Relaxed crystal structures

Cs2Ge2Si2O9 (P-3), relaxed in r2SCAN:
{"group": "P-3", "cell": {"a": 5.151, "c": 12.375}, "sites": [["Cs", "2d", "2/3", "1/3", 0.3906], ["Si", "2c", 0, 0, 0.1295], ["Ge", "2d", "1/3", "2/3", 0.225], ["O", "1a", 0, 0, 0], ["O", "6g", 0.2674, 0.3193, 0.1739], ["O", "2d", "1/3", "2/3", 0.3624]]}

Cs4Ge4Ta2O15 (R-3m), relaxed in r2SCAN:
{"group": "R-3m", "cell": {"a": 5.672, "c": 49.091}, "sites": [["Cs", "6c", 0, 0, 0.1366], ["Cs", "6c", 0, 0, 0.3156], ["Ge", "6c", 0, 0, 0.0362], ["Ge", "6c", 0, 0, 0.2292], ["Ta", "6c", 0, 0, 0.4035], ["O", "3a", 0, 0, 0], ["O", "6c", 0, 0, 0.1948], ["O", "18h", 0.1613, 0.8387, 0.6229], ["O", "18h", 0.1666, 0.8334, 0.4238]]}

Cs2Rb2Ge4Ta2O15 (C2), relaxed in r2SCAN:
{"group": "C2", "cell": {"a": 9.763, "b": 5.529, "c": 16.4, "beta": 101.34}, "sites": [["Cs", "4c", 0.1331, 0.991, 0.412], ["Rb", "4c", 0.6951, -0.0335, 0.0562], ["Ta", "4c", 0.4059, -0.0004, 0.205], ["Ge", "4c", 0.0423, -0.0264, 0.1046], ["Ge", "4c", 0.7697, 0.0129, 0.3052], ["O", "2a", 0, 0.0807, 0], ["O", "4c", 0.2228, -0.0579, 0.1213], ["O", "4c", 0.4806, 0.7131, 0.1546], ["O", "4c", 0.4558, 0.1999, 0.1063], ["O", "4c", 0.5888, 0.0677, 0.2683], ["O", "4c", 0.3242, 0.2911, 0.2405], ["O", "4c", 0.3468, 0.793, 0.2851], ["O", "4c", 0.8068, 0.9489, 0.4079]]}

Cs2Rb2Ge4Ta2O15 (C2), relaxed in PBEsol:
{"group": "C2", "cell": {"a": 9.762, "b": 5.521, "c": 16.287, "beta": 101.44}, "sites": [["Cs", "4c", 0.1327, 0.991, 0.4117], ["Rb", "4c", 0.6959, -0.036, 0.058], ["Ta", "4c", 0.4064, -0.0013, 0.2056], ["Ge", "4c", 0.0429, -0.0285, 0.1049], ["Ge", "4c", 0.7703, 0.0124, 0.3068], ["O", "2a", 0, 0.0872, 0], ["O", "4c", 0.2242, -0.0628, 0.1211], ["O", "4c", 0.4826, 0.7115, 0.1569], ["O", "4c", 0.4551, 0.1963, 0.1053], ["O", "4c", 0.5888, 0.0717, 0.2696], ["O", "4c", 0.3235, 0.2906, 0.2403], ["O", "4c", 0.3481, 0.7944, 0.2874], ["O", "4c", 0.8077, 0.9437, 0.4104]]}

Cs2Rb2Ge4Nb2O15 (C2), relaxed in r2SCAN:
{"group": "C2", "cell": {"a": 9.784, "b": 5.536, "c": 16.373, "beta": 101.41}, "sites": [["Cs", "4c", 0.133, 0.991, 0.4113], ["Rb", "4c", 0.6954, -0.0336, 0.0564], ["Nb", "4c", 0.4065, -0.0015, 0.2052], ["Ge", "4c", 0.0424, -0.0269, 0.1043], ["Ge", "4c", 0.7702, 0.0124, 0.3053], ["O", "2a", 0, 0.0837, 0], ["O", "4c", 0.2226, -0.0581, 0.1214], ["O", "4c", 0.481, 0.7116, 0.1553], ["O", "4c", 0.4558, 0.2, 0.1056], ["O", "4c", 0.5895, 0.0667, 0.268], ["O", "4c", 0.3256, 0.29, 0.2413], ["O", "4c", 0.347, 0.7926, 0.2853], ["O", "4c", 0.8066, 0.9494, 0.4083]]}

Cs2Rb2Ge2Ta2Si2O15 (C2), relaxed in r2SCAN:
{"group": "C2", "cell": {"a": 9.631, "b": 5.48, "c": 16.26, "beta": 101.15}, "sites": [["Cs", "4c", 0.1347, 0.991, 0.4129], ["Rb", "4c", 0.6954, -0.0329, 0.0566], ["Ta", "4c", 0.4076, -0.0041, 0.2103], ["Ge", "4c", 0.0434, -0.0274, 0.1063], ["Si", "4c", 0.7699, 0.0077, 0.3069], ["O", "2a", 0, 0.0718, 0], ["O", "4c", 0.2257, -0.0511, 0.123], ["O", "4c", 0.479, 0.7127, 0.1552], ["O", "4c", 0.4578, 0.1971, 0.1113], ["O", "4c", 0.5973, 0.043, 0.2721], ["O", "4c", 0.3281, 0.2881, 0.2517], ["O", "4c", 0.3399, 0.77, 0.2835], ["O", "4c", 0.8053, 0.9592, 0.4039]]}

Cs2K2Ge4Ta2O15 (C2), relaxed in r2SCAN:
{"group": "C2", "cell": {"a": 9.721, "b": 5.433, "c": 16.299, "beta": 101.9}, "sites": [["Cs", "4c", 0.1312, 0.991, 0.4131], ["K", "4c", 0.6943, -0.0351, 0.0568], ["Ta", "4c", 0.4055, 0.0045, 0.2012], ["Ge", "4c", 0.0425, -0.026, 0.102], ["Ge", "4c", 0.768, 0.0214, 0.3008], ["O", "2a", 0, 0.1079, 0], ["O", "4c", 0.223, -0.0742, 0.117], ["O", "4c", 0.4886, 0.7111, 0.1585], ["O", "4c", 0.4491, 0.2, 0.0978], ["O", "4c", 0.588, 0.0965, 0.2634], ["O", "4c", 0.3169, 0.3025, 0.2317], ["O", "4c", 0.3515, 0.805, 0.2859], ["O", "4c", 0.8036, 0.9448, 0.4036]]}

Cs2K2Ge2Ta2Si2O15 (C2), relaxed in r2SCAN:
{"group": "C2", "cell": {"a": 9.572, "b": 5.378, "c": 16.36, "beta": 101.73}, "sites": [["Cs", "4c", 0.1321, 0.991, 0.4133], ["K", "4c", 0.6911, -0.0238, 0.0594], ["Ta", "4c", 0.4016, 0.0087, 0.1971], ["Si", "4c", 0.0365, -0.0148, 0.0974], ["Ge", "4c", 0.7674, 0.0231, 0.3005], ["O", "2a", 0, 0.0861, 0], ["O", "4c", 0.2083, -0.0534, 0.1182], ["O", "4c", 0.4787, 0.7126, 0.1461], ["O", "4c", 0.4519, 0.2246, 0.0998], ["O", "4c", 0.5853, 0.0897, 0.2616], ["O", "4c", 0.3156, 0.3043, 0.2315], ["O", "4c", 0.3526, 0.8044, 0.2825], ["O", "4c", 0.8035, 0.952, 0.4034]]}

Cs2K2Ge3Ta2SiO15 (P1), relaxed in r2SCAN:
{"group": "P1", "cell": {"a": 5.546, "b": 5.509, "c": 16.322, "alpha": 100.16, "beta": 100.42, "gamma": 58.53}, "sites": [["Cs", "1a", 0.1411, 0.1231, 0.4125], ["Cs", "1a", 0.8719, 0.8659, 0.5862], ["K", "1a", 0.7092, 0.6742, 0.0617], ["K", "1a", 0.3432, 0.2712, 0.9461], ["Ta", "1a", 0.3889, 0.4166, 0.1964], ["Ta", "1a", 0.5904, 0.601, 0.7983], ["Si", "1a", 0.0431, 0.0305, 0.0964], ["Ge", "1a", 0.9869, 0.9291, 0.8969], ["Ge", "1a", 0.7429, 0.795, 0.2999], ["Ge", "1a", 0.2083, 0.258, 0.6988], ["O", "1a", 0.9049, 0.1051, -0.0009], ["O", "1a", 0.2516, 0.1638, 0.1192], ["O", "1a", 0.7571, 0.1961, 0.1439], ["O", "1a", 0.2181, 0.6856, 0.0987], ["O", "1a", 0.5002, 0.676, 0.2591], ["O", "1a", 0.0144, 0.6288, 0.2332], ["O", "1a", 0.5473, 0.161, 0.2815], ["O", "1a", 0.8464, 0.7586, 0.4032], ["O", "1a", 0.8544, 0.6989, 0.8836], ["O", "1a", 0.8001, 0.2185, 0.839], ["O", "1a", 0.3551, 0.7471, 0.9018], ["O", "1a", 0.3108, 0.5177, 0.7351], ["O", "1a", 0.3806, 0.9934, 0.7696], ["O", "1a", 0.8403, 0.4596, 0.713], ["O", "1a", 0.2486, 0.1434, 0.5963]]}

Cs2Li2Ge4Ta2O15 (R32), relaxed in r2SCAN:
{"group": "R32", "cell": {"a": 5.098, "c": 52.073}, "sites": [["Cs", "6c", 0, 0, 0.1925], ["Li", "6c", 0, 0, 0.2699], ["Ge", "6c", 0, 0, 0.0329], ["Ge", "6c", 0, 0, 0.1002], ["Ta", "6c", 0, 0, 0.3995], ["O", "3a", 0, 0, 0], ["O", "6c", 0, 0, 0.1329], ["O", "18f", 0.0032, 0.3587, 0.289], ["O", "18f", 0.0033, 0.6471, 0.2458]]}

Cs6K6Ge8Ta6Si4O45 (C2), relaxed in r2SCAN:
{"group": "C2", "cell": {"a": 9.622, "b": 16.196, "c": 16.334, "beta": 101.77}, "sites": [["Cs", "4c", 0.1329, 0.997, 0.4146], ["Cs", "4c", 0.13, 0.331, 0.4117], ["Cs", "4c", 0.1329, 0.6637, 0.4133], ["K", "4c", 0.6898, 0.9916, 0.0581], ["K", "4c", 0.6926, 0.3219, 0.0579], ["K", "4c", 0.6948, 0.6589, 0.0597], ["Ta", "4c", 0.4065, 0.002, 0.1982], ["Ta", "4c", 0.4001, 0.3344, 0.1966], ["Ta", "4c", 0.402, 0.6709, 0.2004], ["Ge", "4c", 0.7706, 0.0069, 0.3008], ["Ge", "4c", 0.7646, 0.343, 0.3009], ["Ge", "4c", 0.7676, 0.6726, 0.3002], ["Ge", "4c", 0.0394, 0.9929, 0.1004], ["Si", "4c", 0.0376, 0.3275, 0.0982], ["Si", "4c", 0.0389, 0.6611, 0.0982], ["O", "2a", 0, 0.04, 0], ["O", "2a", 0, 0.3599, 0], ["O", "2a", 0, 0.6933, 0], ["O", "4c", 0.2215, 0.9767, 0.1149], ["O", "4c", 0.2083, 0.3134, 0.1185], ["O", "4c", 0.2102, 0.6502, 0.1191], ["O", "4c", 0.4801, 0.5723, 0.155], ["O", "4c", 0.4789, 0.2359, 0.1469], ["O", "4c", 0.4857, 0.904, 0.1479], ["O", "4c", 0.444, 0.4011, 0.094], ["O", "4c", 0.4573, 0.0739, 0.1015], ["O", "4c", 0.4526, 0.7416, 0.1023], ["O", "4c", 0.5879, 0.0283, 0.2642], ["O", "4c", 0.5844, 0.3653, 0.2578], ["O", "4c", 0.5861, 0.6975, 0.265], ["O", "4c", 0.3137, 0.0998, 0.23], ["O", "4c", 0.3173, 0.4346, 0.2303], ["O", "4c", 0.3166, 0.769, 0.2346], ["O", "4c", 0.3533, 0.2663, 0.2821], ["O", "4c", 0.3491, 0.6031, 0.2852], ["O", "4c", 0.3531, 0.9351, 0.283], ["O", "4c", 0.796, 0.3205, 0.4041], ["O", "4c", 0.807, 0.6485, 0.4031], ["O", "4c", 0.8083, 0.9808, 0.4032]]}

Cs6K6Ge8Ta6Si4O45 (P3), relaxed in r2SCAN:
{"group": "P3", "cell": {"a": 5.557, "c": 44.716}, "sites": [["Cs", "1c", "2/3", "1/3", 0.0114], ["Cs", "1b", "1/3", "2/3", 0.1731], ["Cs", "1b", "1/3", "2/3", 0.3492], ["Cs", "1a", 0, 0, 0.5035], ["Cs", "1a", 0, 0, 0.6783], ["Cs", "1c", "2/3", "1/3", 0.8341], ["K", "1a", 0, 0, 0.1322], ["K", "1a", 0, 0, 0.8743], ["K", "1c", "2/3", "1/3", 0.4603], ["K", "1c", "2/3", "1/3", 0.2147], ["K", "1b", "1/3", "2/3", 0.7918], ["K", "1b", "1/3", "2/3", 0.5463], ["Ta", "1b", "1/3", "2/3", 0.0789], ["Ta", "1c", "2/3", "1/3", 0.9263], ["Ta", "1a", 0, 0, 0.4102], ["Ta", "1b", "1/3", "2/3", 0.2658], ["Ta", "1c", "2/3", "1/3", 0.7394], ["Ta", "1a", 0, 0, 0.595], ["Ge", "1a", 0, 0, 0.042], ["Ge", "1a", 0, 0, 0.9632], ["Ge", "1c", "2/3", "1/3", 0.118], ["Ge", "1b", "1/3", "2/3", 0.8872], ["Ge", "1b", "1/3", "2/3", 0.4505], ["Ge", "1a", 0, 0, 0.2261], ["Ge", "1a", 0, 0, 0.7795], ["Ge", "1c", "2/3", "1/3", 0.5549], ["Si", "1c", "2/3", "1/3", 0.3746], ["Si", "1c", "2/3", "1/3", 0.3012], ["Si", "1b", "1/3", "2/3", 0.7039], ["Si", "1b", "1/3", "2/3", 0.6305], ["O", "1a", 0, 0, 0.0027], ["O", "1c", "2/3", "1/3", 0.3381], ["O", "1b", "1/3", "2/3", 0.6674], ["O", "1c", "2/3", "1/3", 0.156], ["O", "1b", "1/3", "2/3", 0.8491], ["O", "1b", "1/3", "2/3", 0.4883], ["O", "1a", 0, 0, 0.1882], ["O", "1a", 0, 0, 0.8173], ["O", "1c", "2/3", "1/3", 0.517], ["O", "3d", 0.2187, 0.3397, 0.0528], ["O", "3d", 0.445, 0.9945, 0.1043], ["O", "3d", 0.7807, 0.6604, 0.9521], ["O", "3d", 0.5541, 0.0072, 0.9002], ["O", "3d", 0.8278, 0.6554, 0.3853], ["O", "3d", 0.1632, 0.3268, 0.4361], ["O", "3d", 0.4959, 0.0107, 0.2906], ["O", "3d", 0.1868, 0.3423, 0.2394], ["O", "3d", 0.494, 0.9888, 0.7146], ["O", "3d", 0.8305, 0.6596, 0.7654], ["O", "3d", 0.1722, 0.3441, 0.6198], ["O", "3d", 0.8372, 0.675, 0.5686]]}

Cs6K6Ge8Ta6Si4O45 (P1), relaxed in r2SCAN:
{"group": "P1", "cell": {"a": 5.545, "b": 5.573, "c": 45.44, "alpha": 100.66, "beta": 100.22, "gamma": 59.76}, "sites": [["Cs", "1a", 0.68, 0.675, 0.008], ["Cs", "1a", 0.6695, 0.6833, 0.3425], ["Cs", "1a", 0.6625, 0.6845, 0.6736], ["Cs", "1a", 0.4699, 0.5225, 0.1667], ["Cs", "1a", 0.4656, 0.5194, 0.4978], ["Cs", "1a", 0.4513, 0.5266, 0.8291], ["K", "1a", 0.0573, 0.1674, 0.124], ["K", "1a", 0.8078, 0.9128, 0.8698], ["K", "1a", 0.0701, 0.1529, 0.4547], ["K", "1a", 0.8426, 0.8956, 0.2071], ["K", "1a", 0.0623, 0.1583, 0.7878], ["K", "1a", 0.8359, 0.898, 0.5399], ["Ta", "1a", 0.3694, 0.4286, 0.0722], ["Ta", "1a", 0.5474, 0.6172, 0.9218], ["Ta", "1a", 0.3733, 0.4235, 0.4034], ["Ta", "1a", 0.5675, 0.6095, 0.2588], ["Ta", "1a", 0.3645, 0.4253, 0.7344], ["Ta", "1a", 0.5577, 0.6115, 0.5899], ["Ge", "1a", 0.0296, 0.041, 0.0359], ["Ge", "1a", 0.9311, 0.9693, 0.9585], ["Ge", "1a", 0.724, 0.8107, 0.1106], ["Ge", "1a", 0.1688, 0.2561, 0.8829], ["Ge", "1a", 0.7346, 0.8032, 0.4434], ["Ge", "1a", 0.1935, 0.2378, 0.2188], ["Ge", "1a", 0.7248, 0.8052, 0.774], ["Ge", "1a", 0.1836, 0.2384, 0.5497], ["Si", "1a", 0.0223, 0.0449, 0.3679], ["Si", "1a", 0.9401, 0.9749, 0.2943], ["Si", "1a", 0.0152, 0.046, 0.6991], ["Si", "1a", 0.9305, 0.9782, 0.6255], ["O", "1a", 0.8957, 0.0586, -0.0023], ["O", "1a", 0.9522, 0.0268, 0.3314], ["O", "1a", 0.9421, 0.0294, 0.6625], ["O", "1a", 0.2404, 0.1959, 0.0429], ["O", "1a", 0.7408, 0.2186, 0.0562], ["O", "1a", 0.2312, 0.691, 0.0413], ["O", "1a", 0.5002, 0.662, 0.1007], ["O", "1a", 0.0053, 0.6337, 0.0878], ["O", "1a", 0.5128, 0.1603, 0.1023], ["O", "1a", 0.8473, 0.7941, 0.1475], ["O", "1a", 0.8056, 0.7352, 0.9468], ["O", "1a", 0.7276, 0.2783, 0.9424], ["O", "1a", 0.2811, 0.8171, 0.953], ["O", "1a", 0.2894, 0.4987, 0.8966], ["O", "1a", 0.3733, 0.9495, 0.9007], ["O", "1a", 0.8168, 0.4144, 0.8904], ["O", "1a", 0.1961, 0.1716, 0.8451], ["O", "1a", 0.2048, 0.2067, 0.3769], ["O", "1a", 0.725, 0.2153, 0.3826], ["O", "1a", 0.2041, 0.7261, 0.3765], ["O", "1a", 0.5337, 0.6321, 0.4316], ["O", "1a", 0.035, 0.6241, 0.4237], ["O", "1a", 0.535, 0.1418, 0.432], ["O", "1a", 0.8249, 0.8121, 0.481], ["O", "1a", 0.7823, 0.7903, 0.2829], ["O", "1a", 0.7681, 0.281, 0.2823], ["O", "1a", 0.2614, 0.8069, 0.2857], ["O", "1a", 0.3552, 0.4425, 0.2331], ["O", "1a", 0.3784, 0.9176, 0.234], ["O", "1a", 0.8518, 0.4151, 0.2296], ["O", "1a", 0.1921, 0.1771, 0.1807], ["O", "1a", 0.1993, 0.2061, 0.7078], ["O", "1a", 0.7191, 0.2162, 0.714], ["O", "1a", 0.1981, 0.7261, 0.7073], ["O", "1a", 0.5209, 0.6367, 0.7629], ["O", "1a", 0.022, 0.6266, 0.7539], ["O", "1a", 0.5235, 0.1466, 0.7634], ["O", "1a", 0.8232, 0.8084, 0.8115], ["O", "1a", 0.7652, 0.801, 0.6138], ["O", "1a", 0.7656, 0.2848, 0.6136], ["O", "1a", 0.2516, 0.8038, 0.6168], ["O", "1a", 0.3578, 0.4309, 0.5644], ["O", "1a", 0.3568, 0.9176, 0.5647], ["O", "1a", 0.8428, 0.4267, 0.5608], ["O", "1a", 0.1796, 0.1814, 0.5116]]}
